Relaxed point defects in SiZnP2 (Pca21)

Each is one defect in a periodic cell, named by the atoms that it adds and removes. Nearby atoms may have rearranged, and its site needn't be the most stable one. Unless it was free, the lattice is the bulk crystal's, which may come from another functional.

One P vacancy (P63Si32Zn32, charge -3), loosely relaxed in r2SCAN:
127
Lattice="6.4626 -7.6001 0 -6.4626 -7.6001 0 0 0 -24.6524" pbc="T T T"
Zn 0.442 -10.453 -24.643
Si 3.629 -8.542 -24.649
Zn -2.793 -4.752 -24.637
Zn 3.668 -4.752 -24.629
Zn 0.441 -2.851 -24.635
P 0.396 -14.175 -22.393
P -2.828 -8.613 -22.386
P 3.627 -8.61 -22.383
P 0.4 -6.585 -22.391
P 0.522 -10.524 -22.287
P -2.716 -4.686 -22.274
P 3.743 -4.687 -22.258
P 0.52 -2.911 -22.27
Zn -0.597 -8.568 -21.56
Zn -0.606 -0.94 -21.558
Si -0.588 -12.344 -21.526
Si 2.64 -10.454 -21.54
Si -3.819 -10.448 -21.525
Zn -3.849 -6.646 -21.548
Zn 2.615 -6.648 -21.518
Si -0.586 -4.75 -21.542
P -0.53 -12.404 -19.281
P -3.772 -10.371 -19.281
P 2.693 -10.382 -19.302
P -0.536 -4.822 -19.311
P -0.457 -8.504 -19.228
P -3.697 -6.698 -19.21
P 2.756 -6.7 -19.17
P -0.457 -0.849 -19.221
Si -4.795 -8.525 -18.452
Si -1.558 -6.674 -18.479
Zn -1.537 -2.83 -18.532
Zn 1.698 -12.343 -18.399
Zn -1.551 -10.444 -18.428
Si 1.663 -8.555 -18.449
Si 4.897 -6.635 -18.441
Zn 1.659 -4.727 -18.422
P -1.547 -6.545 -16.266
P -4.764 -8.584 -16.211
P 1.674 -8.603 -16.205
P 4.925 -6.552 -16.195
P -1.456 -2.855 -16.234
P 1.847 -12.27 -16.06
P -1.468 -10.489 -16.087
P 1.722 -4.653 -16.087
Si 0.681 -10.474 -15.368
Zn 3.9 -8.55 -15.39
Si 3.858 -4.719 -15.381
Si 0.61 -2.794 -15.371
Zn 0.7 -14.21 -15.339
Zn -2.554 -8.492 -15.339
Zn 0.627 -6.646 -15.347
Si -2.432 -4.679 -15.301
P 0.717 -10.441 -13.121
P 3.83 -4.792 -13.137
P 0.409 -2.932 -13.147
P -2.558 -8.596 -12.99
P 3.928 -8.418 -13.042
P -5.631 -6.704 -13.001
P 0.561 -6.646 -13.005
Zn -2.058 -4.652 -12.927
Zn -3.801 -10.498 -12.38
Si -0.362 -8.602 -12.379
Si 2.749 -6.642 -12.391
Si -0.345 -0.944 -12.385
Zn -0.395 -12.394 -12.349
Zn 2.958 -10.44 -12.302
Si -3.424 -6.604 -12.273
P -0.396 -8.639 -10.083
P 2.82 -6.604 -10.099
P -0.576 -4.689 -10.096
P -0.388 -1.03 -10.093
P -3.778 -10.536 -9.969
P -3.642 -6.636 -9.992
P -0.511 -12.3 -9.948
P 2.705 -10.525 -9.917
Zn 3.851 -8.566 -9.297
Zn 0.574 -6.602 -9.34
Si 3.81 -4.763 -9.278
Si 0.535 -2.918 -9.286
Zn 0.61 -14.272 -9.247
Si 0.595 -10.453 -9.234
Zn -2.621 -8.595 -9.246
Si -2.628 -4.774 -9.243
P 0.558 -10.406 -6.964
P -2.656 -4.822 -6.971
P 3.811 -4.829 -7.001
P 0.57 -2.799 -7.006
P 0.496 -14.322 -6.867
P -2.73 -8.512 -6.858
P 3.728 -8.499 -6.897
P 0.494 -6.721 -6.919
Zn 1.607 -12.357 -6.173
Zn -1.64 -10.474 -6.155
Si -4.869 -8.568 -6.172
Si 1.59 -8.557 -6.187
Si -1.631 -6.656 -6.176
Si 4.822 -6.664 -6.172
Zn 1.599 -4.761 -6.213
Zn -1.622 -2.859 -6.188
P -4.87 -8.624 -3.896
P 1.594 -8.62 -3.912
P -1.635 -6.593 -3.904
P 4.821 -6.589 -3.9
P 1.524 -12.288 -3.8
P -1.711 -10.521 -3.794
P 1.521 -4.692 -3.825
P -1.706 -2.914 -3.811
Si -0.604 -12.352 -3.086
Si -3.843 -10.46 -3.086
Si 2.628 -10.449 -3.09
Zn -0.617 -8.553 -3.083
Zn -3.848 -6.653 -3.083
Zn 2.608 -6.652 -3.085
Si -0.604 -4.751 -3.097
Zn -0.621 -0.952 -3.079
P -0.602 -12.406 -0.828
P -3.831 -10.402 -0.824
P 2.639 -10.394 -0.827
P -0.597 -4.807 -0.834
P -0.694 -8.497 -0.721
P -3.928 -6.708 -0.72
P 2.535 -6.703 -0.723
P -0.695 -0.895 -0.717
Si 0.393 -14.246 -0.001
Si -2.834 -8.55 0.001
Si 0.396 -6.65 0

One P vacancy (P63Si32Zn32, charge +1), loosely relaxed in r2SCAN:
127
Lattice="6.4626 -7.6001 0 -6.4626 -7.6001 0 0 0 -24.6524" pbc="T T T"
Zn 3.664 -4.74 -24.646
P 0.381 -14.169 -22.368
P -2.854 -8.605 -22.388
P 3.534 -8.605 -22.428
P 0.382 -6.597 -22.4
P 0.479 -10.516 -22.279
P -2.744 -4.696 -22.283
P 3.705 -4.674 -22.27
P 0.489 -2.948 -22.258
Zn -0.673 -0.993 -21.961
Si 2.606 -10.47 -21.584
Zn -0.632 -8.553 -21.56
Zn -3.858 -6.65 -21.555
Si -0.625 -4.783 -21.569
Si -0.637 -12.337 -21.544
Si -3.848 -10.432 -21.544
Zn 2.592 -6.63 -21.549
P -0.619 -12.408 -19.297
P 2.656 -10.353 -19.337
P -3.909 -10.312 -19.296
P -0.519 -4.905 -19.321
P -0.511 -8.501 -19.203
P 2.816 -6.755 -19.205
P -3.785 -6.677 -19.204
Zn 1.602 -12.304 -18.483
Zn -1.659 -10.428 -18.462
Si -4.976 -8.45 -18.471
Si 1.638 -8.531 -18.469
Si -1.625 -6.69 -18.47
Si 5.011 -6.744 -18.485
Zn 1.716 -4.764 -18.481
Zn -1.751 -3.179 -18.404
P -4.841 -8.602 -16.231
P 1.645 -8.613 -16.221
P -1.592 -6.581 -16.223
P 4.906 -6.607 -16.231
P 1.702 -12.277 -16.132
P -1.531 -10.512 -16.129
P 1.723 -4.701 -16.137
P -1.507 -2.896 -16.127
Zn 0.631 -14.245 -15.368
Si 0.601 -10.445 -15.403
Zn -2.609 -8.543 -15.397
Zn 3.856 -8.537 -15.39
Zn 0.628 -6.65 -15.393
Si 3.857 -4.762 -15.417
Si -2.632 -4.747 -15.405
Si 0.632 -2.855 -15.413
P 0.602 -10.393 -13.155
P -2.624 -4.796 -13.155
P 3.844 -4.81 -13.164
P 0.608 -2.797 -13.162
P 0.713 -14.301 -13.035
P -2.532 -8.498 -13.047
P 3.939 -8.502 -13.044
P 0.708 -6.704 -13.047
Zn -0.431 -12.351 -12.315
Zn -3.661 -10.456 -12.318
Zn 2.795 -10.448 -12.313
Si -0.385 -8.547 -12.328
Si -3.611 -6.652 -12.323
Si 2.851 -6.656 -12.328
Zn -0.429 -4.752 -12.318
Si -0.378 -0.948 -12.329
P -0.379 -8.614 -10.061
P -3.605 -6.584 -10.058
P 2.855 -6.587 -10.061
P -0.376 -1.016 -10.063
P -0.482 -12.289 -9.954
P -3.713 -10.514 -9.953
P 2.747 -10.512 -9.951
P -0.482 -4.688 -9.955
Zn 0.632 -14.248 -9.233
Si 0.619 -10.451 -9.233
Zn -2.602 -8.552 -9.233
Zn 3.862 -8.551 -9.235
Zn 0.632 -6.647 -9.233
Si -2.606 -4.744 -9.233
Si 3.856 -4.748 -9.233
Si 0.621 -2.851 -9.234
P 0.59 -10.389 -6.981
P -2.64 -4.811 -6.98
P 3.822 -4.813 -6.98
P 0.591 -2.789 -6.981
P 0.528 -14.312 -6.874
P -2.705 -8.486 -6.875
P 3.758 -8.486 -6.877
P 0.526 -6.712 -6.874
Zn 1.613 -12.346 -6.162
Zn -1.618 -10.452 -6.16
Si -4.839 -8.553 -6.164
Si 1.623 -8.553 -6.167
Si -1.611 -6.643 -6.162
Si 4.854 -6.644 -6.163
Zn 1.613 -4.746 -6.163
Zn -1.618 -2.85 -6.161
P -4.862 -8.614 -3.902
P 1.596 -8.616 -3.908
P -1.635 -6.585 -3.9
P 4.831 -6.587 -3.901
P 1.526 -12.288 -3.805
P -1.702 -10.511 -3.803
P 1.525 -4.681 -3.808
P -1.7 -2.908 -3.804
Si -0.602 -12.346 -3.093
Si 2.628 -10.45 -3.1
Si -3.834 -10.449 -3.092
Zn -0.618 -8.548 -3.086
Zn -3.85 -6.647 -3.081
Zn 2.611 -6.646 -3.103
Si -0.602 -4.744 -3.095
Zn -0.613 -0.947 -3.084
P -0.606 -12.398 -0.829
P -3.838 -10.393 -0.829
P 2.62 -10.401 -0.841
P -0.602 -4.803 -0.833
P -0.707 -8.496 -0.724
P -3.935 -6.697 -0.717
P 2.525 -6.683 -0.742
P -0.71 -0.889 -0.713
Si 3.592 -8.535 -0.051
Si 0.384 -14.241 -0.011
Zn 0.431 -10.444 -0.001
Si -2.847 -8.542 -0.011
Si 0.386 -6.653 -0.022
Zn -2.793 -4.747 -0.008
Zn 0.432 -2.849 -0.003

One P vacancy (P63Si32Zn32, charge -1), loosely relaxed in r2SCAN:
127
Lattice="6.4626 -7.6001 0 -6.4626 -7.6001 0 0 0 -24.6524" pbc="T T T"
Si 0.394 -14.237 -24.648
Zn 0.433 -10.44 -24.639
Si 0.388 -6.644 -24.646
Zn -2.794 -4.742 -24.637
Zn 3.671 -4.744 -24.636
Zn 0.435 -2.844 -24.639
P 0.392 -14.139 -22.383
P -2.852 -8.591 -22.383
P 3.624 -8.59 -22.386
P 0.381 -6.559 -22.376
P 0.481 -10.456 -22.269
P -2.741 -4.655 -22.268
P 3.731 -4.66 -22.266
P 0.494 -2.884 -22.271
Zn 2.612 -6.626 -21.552
Zn -0.608 -0.911 -21.557
Si -0.603 -12.302 -21.537
Si -3.844 -10.426 -21.541
Si 2.61 -10.416 -21.548
Zn -0.645 -8.502 -21.501
Zn -3.848 -6.621 -21.541
Si -0.613 -4.721 -21.54
P -0.556 -12.345 -19.286
P -3.8 -10.332 -19.294
P 2.649 -10.327 -19.304
P -0.572 -4.76 -19.293
P -3.735 -6.661 -19.185
P 2.734 -6.661 -19.195
P -0.49 -0.808 -19.211
P -0.522 -8.388 -19.137
Zn -1.589 -10.384 -18.466
Si -4.828 -8.499 -18.457
Si 1.627 -8.494 -18.459
Si 4.872 -6.581 -18.472
Zn 1.643 -4.695 -18.472
Zn -1.586 -2.778 -18.544
Zn 1.663 -12.295 -18.436
Si -1.632 -6.546 -18.378
P -4.796 -8.554 -16.206
P 1.643 -8.555 -16.209
P 4.922 -6.498 -16.222
P -1.471 -2.799 -16.233
P 1.801 -12.209 -16.089
P -1.528 -10.435 -16.112
P -1.644 -6.412 -16.105
P 1.706 -4.64 -16.125
Zn 3.897 -8.477 -15.46
Zn 0.694 -14.165 -15.361
Si 0.614 -10.433 -15.438
Zn 0.588 -6.603 -15.406
Si 3.839 -4.694 -15.417
Si 0.603 -2.787 -15.413
Zn -2.591 -8.448 -15.341
Si -2.565 -4.451 -15.146
P 0.667 -10.476 -13.188
P 3.834 -4.837 -13.163
P 0.438 -2.918 -13.156
P 3.968 -8.446 -13.102
P -2.552 -8.602 -12.989
P -5.555 -6.706 -13.012
P 0.576 -6.724 -13.048
Zn 2.93 -10.502 -12.514
Zn -1.106 -4.944 -12.51
Zn -0.4 -12.447 -12.364
Si -0.384 -8.654 -12.353
Si 2.769 -6.662 -12.366
Si -0.31 -0.93 -12.365
Zn -3.769 -10.541 -12.345
Si -3.325 -6.592 -12.204
P 2.765 -10.637 -10.057
P -0.379 -8.7 -10.078
P 2.824 -6.655 -10.087
P -0.573 -4.759 -10.06
P -0.384 -1.064 -10.092
P -0.505 -12.363 -9.981
P -3.758 -10.592 -9.966
P -3.634 -6.705 -9.956
Si 0.63 -10.534 -9.294
Zn 3.846 -8.643 -9.31
Zn 0.587 -6.688 -9.295
Si 3.829 -4.816 -9.261
Si 0.562 -2.933 -9.287
Zn 0.604 -14.314 -9.226
Zn -2.601 -8.661 -9.226
Si -2.637 -4.85 -9.204
P 0.61 -10.444 -7.027
P -2.649 -4.85 -6.954
P 3.807 -4.866 -6.999
P 0.56 -2.841 -7.014
P 0.512 -14.362 -6.87
P -2.709 -8.552 -6.865
P 3.74 -8.535 -6.918
P 0.501 -6.757 -6.912
Zn 1.601 -12.395 -6.157
Zn -1.602 -10.517 -6.187
Si -4.853 -8.611 -6.178
Si 1.611 -8.595 -6.195
Si -1.625 -6.693 -6.164
Si 4.835 -6.695 -6.176
Zn 1.59 -4.792 -6.187
Zn -1.632 -2.882 -6.156
P -4.87 -8.643 -3.912
P 1.594 -8.633 -3.926
P -1.63 -6.61 -3.903
P 4.817 -6.615 -3.909
P 1.519 -12.307 -3.802
P -1.699 -10.535 -3.82
P 1.519 -4.703 -3.821
P -1.707 -2.925 -3.799
Si -0.612 -12.369 -3.092
Si -3.833 -10.47 -3.095
Si 2.621 -10.463 -3.092
Zn -0.615 -8.569 -3.076
Zn -3.848 -6.67 -3.084
Zn 2.604 -6.662 -3.082
Si -0.606 -4.763 -3.09
Zn -0.618 -0.963 -3.067
P -0.601 -12.404 -0.835
P -3.834 -10.397 -0.833
P 2.627 -10.392 -0.832
P -0.6 -4.803 -0.831
P -0.703 -8.489 -0.717
P -3.928 -6.697 -0.724
P 2.53 -6.696 -0.722
P -0.7 -0.884 -0.711
Si -2.844 -8.541 -0.001
Si 3.619 -8.538 -0.002

One P vacancy (P63Si32Zn32, charge -2, atomic moments summing to 0.4 μB), loosely relaxed in r2SCAN:
127
Lattice="6.4626 -7.6001 0 -6.4626 -7.6001 0 0 0 -24.6524" pbc="T T T"
Zn 0.439 -10.448 -24.639
Si 3.629 -8.545 -24.65
Zn -2.789 -4.745 -24.64
Zn 3.674 -4.746 -24.633
Zn 0.44 -2.846 -24.636
P 0.403 -14.16 -22.39
P -2.831 -8.605 -22.385
P 3.636 -8.601 -22.381
P 0.405 -6.571 -22.39
P 0.516 -10.496 -22.278
P -2.712 -4.675 -22.275
P 3.754 -4.676 -22.262
P 0.519 -2.896 -22.271
Zn -0.606 -8.538 -21.551
Zn -3.839 -6.635 -21.552
Zn -0.596 -0.925 -21.553
Si -0.579 -12.327 -21.525
Si -3.819 -10.443 -21.534
Si 2.639 -10.442 -21.544
Zn 2.627 -6.636 -21.534
Si -0.583 -4.736 -21.545
P -0.527 -12.38 -19.274
P -3.775 -10.357 -19.288
P 2.677 -10.365 -19.302
P -0.544 -4.796 -19.309
P -0.472 -8.466 -19.206
P -3.705 -6.695 -19.206
P 2.758 -6.69 -19.179
P -0.465 -0.839 -19.21
Si -4.803 -8.522 -18.451
Si 1.655 -8.534 -18.453
Si -1.575 -6.634 -18.466
Si 4.897 -6.615 -18.451
Zn 1.661 -4.72 -18.452
Zn -1.559 -2.812 -18.535
Zn 1.702 -12.335 -18.404
Zn -1.561 -10.419 -18.441
P -4.767 -8.575 -16.203
P 1.678 -8.596 -16.205
P -1.565 -6.526 -16.238
P 4.933 -6.539 -16.2
P -1.458 -2.832 -16.233
P 1.862 -12.259 -16.054
P -1.47 -10.481 -16.092
P 1.726 -4.655 -16.111
Si 0.678 -10.468 -15.39
Zn 3.905 -8.523 -15.398
Zn 0.628 -6.643 -15.383
Si 3.858 -4.716 -15.396
Si 0.616 -2.797 -15.396
Zn 0.708 -14.197 -15.343
Zn -2.554 -8.491 -15.343
Si -2.425 -4.635 -15.275
P 0.378 -2.919 -13.156
P 0.701 -10.441 -13.141
P 3.826 -4.807 -13.147
P -2.579 -8.584 -12.991
P 3.914 -8.428 -13.049
P -5.617 -6.7 -12.998
P 0.521 -6.661 -13.033
Zn -1.749 -4.775 -12.895
Zn -3.819 -10.518 -12.369
Si -0.395 -8.615 -12.363
Si 2.723 -6.63 -12.377
Si -0.355 -0.928 -12.361
Zn -0.404 -12.399 -12.346
Zn 2.934 -10.459 -12.316
Si -3.409 -6.582 -12.229
P -0.4 -8.661 -10.075
P 2.802 -6.615 -10.089
P -0.589 -4.705 -10.107
P -0.41 -1.037 -10.08
P -0.514 -12.326 -9.958
P -3.783 -10.559 -9.972
P -3.647 -6.663 -9.966
P 2.717 -10.575 -9.944
Zn 3.823 -8.585 -9.294
Zn 0.553 -6.625 -9.317
Si 3.81 -4.779 -9.273
Si 0.531 -2.922 -9.288
Zn 0.595 -14.29 -9.229
Si 0.592 -10.486 -9.249
Zn -2.621 -8.629 -9.233
Si -2.627 -4.808 -9.216
P 0.566 -10.415 -6.984
P -2.651 -4.829 -6.958
P 3.8 -4.844 -7.004
P 0.56 -2.816 -7.01
P 0.501 -14.331 -6.862
P -2.723 -8.522 -6.859
P 3.733 -8.509 -6.902
P 0.491 -6.735 -6.915
Zn 1.603 -12.364 -6.164
Zn -1.639 -10.49 -6.166
Si -4.866 -8.585 -6.18
Si 1.598 -8.57 -6.192
Si -1.63 -6.667 -6.165
Si 4.825 -6.671 -6.173
Zn 1.587 -4.772 -6.2
Zn -1.628 -2.863 -6.165
P -4.87 -8.63 -3.909
P 1.595 -8.62 -3.919
P -1.632 -6.6 -3.9
P 4.819 -6.597 -3.905
P 1.522 -12.294 -3.8
P -1.704 -10.524 -3.805
P 1.521 -4.694 -3.826
P -1.704 -2.916 -3.802
Si -0.608 -12.359 -3.089
Si -3.837 -10.462 -3.093
Si 2.626 -10.452 -3.094
Zn -0.614 -8.558 -3.078
Zn -3.849 -6.66 -3.084
Zn 2.608 -6.652 -3.083
Si -0.603 -4.755 -3.094
Zn -0.617 -0.953 -3.074
P -0.596 -12.406 -0.831
P -3.831 -10.398 -0.831
P 2.632 -10.393 -0.833
P -0.593 -4.805 -0.833
P -0.693 -8.491 -0.718
P -3.92 -6.704 -0.724
P 2.543 -6.702 -0.723
P -0.693 -0.887 -0.715
Si 0.402 -14.242 0
Si -2.834 -8.548 -0.001
Si 0.402 -6.647 -0.002

One Zn vacancy (P64Si32Zn31, charge -2), loosely relaxed in r2SCAN:
127
Lattice="6.4626 -7.6001 0 -6.4626 -7.6001 0 0 0 -24.6524" pbc="T T T"
Si 0.39 -14.249 -24.619
Zn 0.435 -10.448 -24.612
Si -2.847 -8.535 -24.617
Si 3.62 -8.543 -24.627
Si 0.389 -6.65 -24.633
Zn -2.796 -4.746 -24.6
Zn 3.672 -4.746 -24.624
Zn 0.436 -2.845 -24.625
P 0.38 -14.176 -22.367
P -2.869 -8.597 -22.355
P 3.606 -8.619 -22.373
P 0.372 -6.581 -22.377
P 0.486 -10.521 -22.268
P -2.759 -4.679 -22.251
P 3.725 -4.684 -22.273
P 0.489 -2.918 -22.271
Zn 2.605 -6.644 -21.55
Si -0.621 -12.349 -21.483
Si -3.847 -10.461 -21.541
Si 2.599 -10.444 -21.477
Zn -0.63 -8.563 -21.544
Si -0.631 -4.747 -21.534
Zn -0.628 -0.951 -21.546
Zn -3.871 -6.631 -21.44
P -0.422 -12.453 -19.274
P 2.534 -10.516 -19.255
P -3.796 -10.393 -19.301
P -0.6 -4.831 -19.294
P -0.518 -8.495 -19.197
P 2.714 -6.727 -19.204
P -0.529 -0.905 -19.199
P -3.831 -6.599 -19.098
Zn -1.544 -10.528 -18.533
Si 1.64 -8.604 -18.52
Si -4.819 -8.524 -18.521
Si -1.679 -6.678 -18.507
Si 4.87 -6.61 -18.54
Zn 1.621 -4.758 -18.514
Zn -1.689 -2.861 -18.533
P 1.725 -12.26 -16.309
P 4.87 -6.583 -16.259
P -4.827 -8.616 -16.249
P 1.632 -8.619 -16.245
P -1.601 -6.576 -16.238
P -1.528 -2.928 -16.153
P -1.503 -10.518 -16.146
P 1.708 -4.688 -16.147
Zn 0.658 -14.187 -15.503
Si 0.651 -10.504 -15.459
Zn -2.606 -8.558 -15.452
Zn 3.854 -8.553 -15.459
Zn 0.612 -6.66 -15.454
Si -2.685 -4.748 -15.458
Si 3.848 -4.748 -15.453
Si 0.6 -2.85 -15.453
P 0.604 -10.391 -13.181
P -2.628 -4.803 -13.181
P 3.834 -4.805 -13.181
P 0.599 -2.789 -13.183
P 0.714 -14.296 -13.097
P -2.528 -8.496 -13.069
P 3.937 -8.495 -13.075
P 0.707 -6.708 -13.072
Zn -0.43 -12.35 -12.363
Zn 2.795 -10.452 -12.357
Zn -3.668 -10.45 -12.36
Si -0.384 -8.552 -12.356
Si 2.847 -6.655 -12.36
Si -3.616 -6.648 -12.361
Zn -0.436 -4.752 -12.362
Si -0.38 -0.935 -12.37
P -0.379 -8.615 -10.072
P -3.611 -6.584 -10.076
P 2.853 -6.583 -10.075
P -0.376 -1.012 -10.083
P -0.483 -12.288 -9.972
P -3.716 -10.514 -9.97
P 2.746 -10.513 -9.967
P -0.484 -4.686 -9.972
Zn 0.631 -14.247 -9.243
Si 0.618 -10.45 -9.244
Zn -2.603 -8.55 -9.245
Zn 3.862 -8.549 -9.249
Zn 0.631 -6.647 -9.243
Si -2.61 -4.747 -9.247
Si 3.855 -4.746 -9.246
Si 0.619 -2.847 -9.248
P 0.59 -10.388 -6.984
P -2.64 -4.812 -6.987
P 3.822 -4.812 -6.986
P 0.59 -2.787 -6.987
P 0.525 -14.313 -6.875
P -2.706 -8.484 -6.878
P 3.756 -8.484 -6.88
P 0.525 -6.711 -6.874
Si -4.84 -8.554 -6.156
Si 1.622 -8.553 -6.156
Si -1.611 -6.641 -6.153
Si 4.851 -6.641 -6.154
Zn -1.619 -2.851 -6.151
Zn 1.613 -12.345 -6.15
Zn -1.619 -10.451 -6.15
Zn 1.613 -4.743 -6.149
P -4.863 -8.615 -3.899
P 1.599 -8.617 -3.898
P -1.633 -6.58 -3.896
P 4.829 -6.581 -3.897
P 1.53 -12.28 -3.797
P -1.699 -10.513 -3.797
P 1.53 -4.678 -3.794
P -1.699 -2.911 -3.798
Si -0.597 -12.347 -3.066
Si -3.828 -10.443 -3.064
Si 2.634 -10.446 -3.063
Zn -0.621 -8.546 -3.057
Zn -3.852 -6.647 -3.058
Zn 2.611 -6.647 -3.06
Si -0.599 -4.745 -3.066
Zn -0.618 -0.944 -3.058
P -0.595 -12.405 -0.821
P -3.829 -10.39 -0.815
P 2.631 -10.395 -0.816
P -0.602 -4.804 -0.818
P -0.707 -8.491 -0.707
P -3.932 -6.697 -0.71
P 2.532 -6.701 -0.713
P -0.703 -0.888 -0.711

One Zn vacancy (P64Si32Zn31, charge -1, atomic moments summing to 0.5 μB), relaxed in r2SCAN:
127
Lattice="6.4626 -7.6001 0 -6.4626 -7.6001 0 0 0 -24.6524" pbc="T T T"
Si 0.387 -14.25 -24.65
Zn 0.434 -10.446 -24.639
Si -2.843 -8.538 -24.638
Si 3.621 -8.544 -24.644
Si 0.385 -6.644 -24.645
Zn -2.801 -4.745 -24.623
Zn 3.665 -4.749 -24.645
Zn 0.435 -2.847 -24.634
P 0.375 -14.183 -22.391
P -2.863 -8.599 -22.369
P 3.608 -8.616 -22.381
P 0.375 -6.58 -22.38
P 0.482 -10.51 -22.287
P -2.763 -4.672 -22.259
P 3.724 -4.691 -22.284
P 0.492 -2.915 -22.269
Zn 2.605 -6.647 -21.553
Si -0.611 -12.347 -21.541
Si -3.84 -10.461 -21.55
Si 2.59 -10.437 -21.497
Zn -0.633 -8.555 -21.547
Zn -3.878 -6.627 -21.499
Si -0.633 -4.746 -21.545
Zn -0.631 -0.953 -21.549
P -0.453 -12.428 -19.311
P 2.494 -10.498 -19.264
P -3.787 -10.423 -19.303
P -0.624 -4.819 -19.295
P -0.54 -8.463 -19.196
P 2.726 -6.703 -19.204
P -0.544 -0.947 -19.193
P -3.862 -6.657 -19.149
Zn -1.539 -10.489 -18.491
Si -4.83 -8.57 -18.502
Si 1.637 -8.572 -18.514
Si -1.7 -6.645 -18.478
Si 4.897 -6.638 -18.523
Zn 1.604 -4.76 -18.491
Zn -1.726 -2.891 -18.487
P 1.741 -12.267 -16.291
P 4.889 -6.581 -16.255
P -4.828 -8.618 -16.241
P 1.638 -8.612 -16.249
P -1.607 -6.571 -16.221
P -1.496 -10.52 -16.134
P 1.706 -4.689 -16.135
P -1.534 -2.929 -16.13
Zn 0.668 -14.189 -15.47
Si 0.661 -10.498 -15.452
Zn -2.605 -8.557 -15.432
Zn 3.858 -8.547 -15.447
Zn 0.616 -6.659 -15.432
Si 3.85 -4.752 -15.441
Si -2.682 -4.747 -15.417
Si 0.599 -2.851 -15.431
P 0.615 -10.394 -13.179
P -2.619 -4.805 -13.153
P 3.84 -4.805 -13.175
P 0.607 -2.796 -13.168
P 0.712 -14.299 -13.082
P -2.524 -8.494 -13.06
P 3.939 -8.496 -13.069
P 0.705 -6.704 -13.062
Si 2.848 -6.655 -12.353
Si -0.378 -0.942 -12.358
Zn -0.426 -12.348 -12.349
Zn 2.801 -10.451 -12.332
Zn -3.66 -10.449 -12.342
Si -0.378 -8.554 -12.35
Si -3.618 -6.65 -12.344
Zn -0.43 -4.752 -12.329
P -0.373 -8.616 -10.07
P -3.608 -6.586 -10.066
P 2.857 -6.585 -10.074
P -0.372 -1.015 -10.076
P -0.484 -12.288 -9.965
P -3.712 -10.511 -9.96
P 2.75 -10.509 -9.954
P -0.483 -4.687 -9.953
Zn 0.632 -14.247 -9.24
Si 0.621 -10.452 -9.241
Zn -2.597 -8.55 -9.239
Zn 3.867 -8.548 -9.242
Zn 0.635 -6.648 -9.239
Si -2.61 -4.746 -9.239
Si 3.855 -4.747 -9.242
Si 0.623 -2.849 -9.24
P 0.594 -10.387 -6.984
P -2.636 -4.812 -6.983
P 3.829 -4.812 -6.985
P 0.596 -2.785 -6.983
P 0.525 -14.31 -6.877
P -2.707 -8.487 -6.875
P 3.755 -8.486 -6.877
P 0.526 -6.71 -6.875
Zn 1.617 -12.345 -6.158
Zn -1.614 -10.45 -6.156
Si 1.621 -8.55 -6.159
Si -4.84 -8.549 -6.158
Si -1.611 -6.644 -6.158
Si 4.852 -6.644 -6.158
Zn 1.618 -4.745 -6.158
Zn -1.614 -2.85 -6.159
P -4.861 -8.614 -3.9
P 1.601 -8.617 -3.901
P -1.632 -6.579 -3.901
P 4.83 -6.58 -3.901
P 1.532 -12.281 -3.805
P -1.698 -10.511 -3.802
P 1.531 -4.679 -3.803
P -1.698 -2.912 -3.805
Si -0.596 -12.345 -3.082
Si -3.828 -10.445 -3.077
Si 2.636 -10.447 -3.078
Zn -0.619 -8.544 -3.072
Zn -3.848 -6.645 -3.071
Zn 2.612 -6.646 -3.073
Si -0.597 -4.744 -3.079
Zn -0.618 -0.945 -3.075
P -0.602 -12.404 -0.832
P -3.833 -10.389 -0.824
P 2.629 -10.392 -0.827
P -0.607 -4.801 -0.826
P -0.703 -8.488 -0.719
P -3.931 -6.7 -0.719
P 2.527 -6.705 -0.721
P -0.701 -0.894 -0.724
